Relaxed structures: Fm-3m GeTe(100) on Ibam Ba2ZnAs2(010)

5 cells of GeTe(100) on 2 of Ba2ZnAs2(010), with [031] along [101]; the film is strained by +3.5% and −1.6% in the plane and +0.1% along its normal. The learned potential PET-MAD placed the film on the substrate, for up to three pairs of terminations. DFT then relaxed up to 6 Å on each side of the interface, with the rest of the substrate held and the rest of the film rigid, and the same atoms of each slab alone.

The interface (32 As, 32 Ba, 40 Ge, 40 Te and 16 Zn atoms), relaxed in r2SCAN+rVV10:
160
Lattice="6.543 6.8807 0 -6.543 6.8807 0 0 0 61.44" pbc="T T F"
Ba -0.002 5.43 6.849
Ba -0.002 12.31 6.849
Ba -3.271 8.343 6.851
Ba 3.272 8.343 6.851
As 0 2.061 7.3
As -3.276 4.833 7.299
As 3.267 4.833 7.299
As 0 8.942 7.3
Zn -1.635 3.45 8.746
Zn 1.639 3.448 8.745
Zn -1.635 10.33 8.746
Zn 1.639 10.329 8.745
As 0 4.838 10.132
As -3.271 8.931 10.131
As 3.272 8.931 10.131
As 0 11.719 10.132
Ba 0 1.338 10.588
Ba -3.273 5.554 10.59
Ba 3.27 5.554 10.59
Ba 0 8.219 10.588
Ba 0 4.784 13.534
Ba -3.272 8.978 13.534
Ba 3.272 8.978 13.534
Ba 0 11.664 13.534
As 0 1.385 13.957
As -3.272 5.495 13.957
As 3.271 5.495 13.957
As 0 8.266 13.957
Zn -4.907 6.881 15.403
Zn -1.636 6.881 15.403
Zn 1.636 6.881 15.403
Zn 4.907 6.881 15.403
As 0 5.495 16.848
As -3.272 8.266 16.848
As 3.272 8.266 16.848
As 0 12.376 16.848
Ba 0 2.097 17.272
Ba -3.271 4.784 17.272
Ba 3.272 4.784 17.272
Ba 0 8.978 17.272
Ba 0 5.537 20.252
Ba -3.272 8.224 20.252
Ba 3.272 8.224 20.252
Ba 0 12.418 20.252
As 0 2.055 20.676
As -3.272 4.826 20.676
As 3.272 4.826 20.676
As 0 8.936 20.676
Zn -1.636 3.44 22.121
Zn 1.636 3.44 22.121
Zn -1.636 10.321 22.121
Zn 1.636 10.321 22.121
As 0 4.826 23.567
As -3.271 8.936 23.567
As 3.271 8.936 23.567
As 0 11.706 23.567
Ba 0 1.343 23.99
Ba -3.271 5.537 23.99
Ba 3.271 5.537 23.99
Ba 0 8.224 23.99
Ba 0.016 4.735 26.939
Ba -3.23 8.995 26.949
Ba 3.292 8.967 26.966
Ba 0.029 11.661 26.952
As 0.007 1.383 27.412
As -3.27 5.45 27.383
As 3.325 5.511 27.394
As 0.065 8.291 27.379
Zn 1.627 6.83 28.799
Zn -4.852 6.904 28.796
Zn -1.585 6.868 28.757
Zn 4.951 6.868 28.858
As 0.049 5.45 30.156
As -3.206 8.228 30.158
As -0.021 12.309 30.247
As 3.313 8.282 30.298
Ba 3.226 4.687 30.694
Ba 0.121 2.132 30.767
Ba -3.166 4.897 30.806
Ba -0.02 8.881 30.805
Ge -0.048 13.216 32.664
Ge 2.924 8.281 32.826
Te 1.223 11.091 33.621
Te -1.478 3.236 33.744
Te 3.969 5.903 33.744
Te -0.154 7.202 33.819
Te -4.212 8.65 33.801
Ge 1.135 4.346 33.856
Ge -2.614 5.846 33.945
Ge -1.633 9.648 33.855
Ge 1.159 11.17 36.544
Te 1.146 4.585 36.643
Ge -4.181 8.447 36.638
Te -1.498 10.055 36.586
Ge -1.49 2.862 36.733
Ge 3.791 5.796 36.698
Te -2.802 5.944 36.653
Ge -0.096 7.14 36.673
Te 2.455 8.658 36.725
Te -0.185 0.403 36.752
Ge -0.172 0.401 39.706
Te -1.48 3.154 39.706
Ge 1.137 4.53 39.706
Ge -2.789 5.906 39.706
Te 3.754 5.906 39.706
Te -0.172 7.282 39.706
Te -4.097 8.658 39.706
Ge 2.446 8.658 39.706
Ge -1.48 10.034 39.706
Te 1.137 11.41 39.706
Te -0.172 0.401 42.681
Ge -1.48 3.154 42.681
Te 1.137 4.53 42.681
Te -2.789 5.906 42.681
Ge 3.754 5.906 42.681
Ge -0.172 7.282 42.681
Ge -4.097 8.658 42.681
Te 2.446 8.658 42.681
Te -1.48 10.034 42.681
Ge 1.137 11.41 42.681
Ge -0.172 0.401 45.657
Te -1.48 3.154 45.657
Ge 1.137 4.53 45.657
Ge -2.789 5.906 45.657
Te 3.754 5.906 45.657
Te -0.172 7.282 45.657
Te -4.097 8.658 45.657
Ge 2.446 8.658 45.657
Ge -1.48 10.034 45.657
Te 1.137 11.41 45.657
Te -0.172 0.401 48.632
Ge -1.48 3.154 48.632
Te 1.137 4.53 48.632
Te -2.789 5.906 48.632
Ge 3.754 5.906 48.632
Ge -0.172 7.282 48.632
Ge -4.097 8.658 48.632
Te 2.446 8.658 48.632
Te -1.48 10.034 48.632
Ge 1.137 11.41 48.632
Te -1.495 3.018 51.676
Te 3.739 5.77 51.676
Te -0.187 7.146 51.676
Te -4.112 8.522 51.676
Te 1.122 11.275 51.676
Ge -0.164 0.521 51.782
Ge 1.145 4.65 51.782
Ge -2.781 6.026 51.782
Ge 2.453 8.778 51.782
Ge -1.473 10.154 51.782
Ge -1.458 3.333 54.452
Ge 3.776 6.086 54.452
Ge -0.15 7.462 54.452
Ge -4.075 8.838 54.452
Ge 1.159 11.59 54.452
Te -0.191 0.244 54.618
Te 1.118 4.372 54.618
Te -2.808 5.748 54.618
Te 2.426 8.5 54.618
Te -1.499 9.877 54.618

The strained slab of Fm-3m GeTe(100) alone (40 Ge and 40 Te atoms), relaxed in r2SCAN+rVV10:
80
Lattice="6.543 6.8807 0 -6.543 6.8807 0 0 0 34.56" pbc="T T F"
Te -1.451 3.194 6.809
Te 3.784 5.95 6.813
Te -0.143 7.325 6.81
Te -4.068 8.703 6.815
Te 1.163 11.457 6.813
Ge 1.122 4.262 7.006
Ge -2.803 5.634 7.006
Ge 6.357 7.017 7.005
Ge 2.431 8.39 7.004
Ge -1.493 9.766 7.006
Ge -1.48 2.945 9.651
Ge 3.754 5.696 9.653
Ge -0.172 7.073 9.651
Ge -4.098 8.449 9.655
Ge 1.137 11.2 9.653
Te -0.151 0.434 9.772
Te 1.159 4.565 9.772
Te -2.768 5.939 9.772
Te 2.469 8.691 9.771
Te -1.459 10.068 9.772
Ge -0.154 0.334 12.821
Te -1.463 3.086 12.821
Ge 1.155 4.463 12.821
Ge -2.771 5.839 12.821
Te 3.772 5.839 12.821
Te -0.154 7.215 12.821
Te -4.08 8.591 12.821
Ge 2.463 8.591 12.821
Ge -1.463 9.967 12.821
Te 1.154 11.343 12.821
Te -0.154 0.334 15.797
Ge -1.463 3.086 15.797
Te 1.155 4.463 15.797
Te -2.771 5.839 15.797
Ge 3.772 5.839 15.797
Ge -0.154 7.215 15.797
Ge -4.08 8.591 15.797
Te 2.463 8.591 15.797
Te -1.463 9.967 15.797
Ge 1.154 11.343 15.797
Ge -0.154 0.334 18.772
Te -1.463 3.086 18.772
Ge 1.155 4.463 18.772
Ge -2.771 5.839 18.772
Te 3.772 5.839 18.772
Te -0.154 7.215 18.772
Te -4.08 8.591 18.772
Ge 2.463 8.591 18.772
Ge -1.463 9.967 18.772
Te 1.154 11.343 18.772
Te -0.154 0.334 21.748
Ge -1.463 3.086 21.748
Te 1.155 4.463 21.748
Te -2.771 5.839 21.748
Ge 3.772 5.839 21.748
Ge -0.154 7.215 21.748
Ge -4.08 8.591 21.748
Te 2.463 8.591 21.748
Te -1.463 9.967 21.748
Ge 1.154 11.343 21.748
Te -1.478 2.951 24.792
Te 3.757 5.703 24.792
Te -0.169 7.079 24.792
Te -4.095 8.455 24.792
Te 1.14 11.207 24.792
Ge -0.146 0.454 24.898
Ge 1.162 4.582 24.898
Ge -2.763 5.959 24.898
Ge 2.471 8.711 24.898
Ge -1.455 10.087 24.898
Ge -1.44 3.266 27.568
Ge 3.794 6.019 27.568
Ge -0.132 7.395 27.568
Ge -4.058 8.771 27.568
Ge 1.177 11.523 27.568
Te 1.136 4.305 27.734
Te -2.79 5.681 27.734
Te 6.37 7.057 27.734
Te 2.444 8.433 27.734
Te -1.482 9.809 27.734
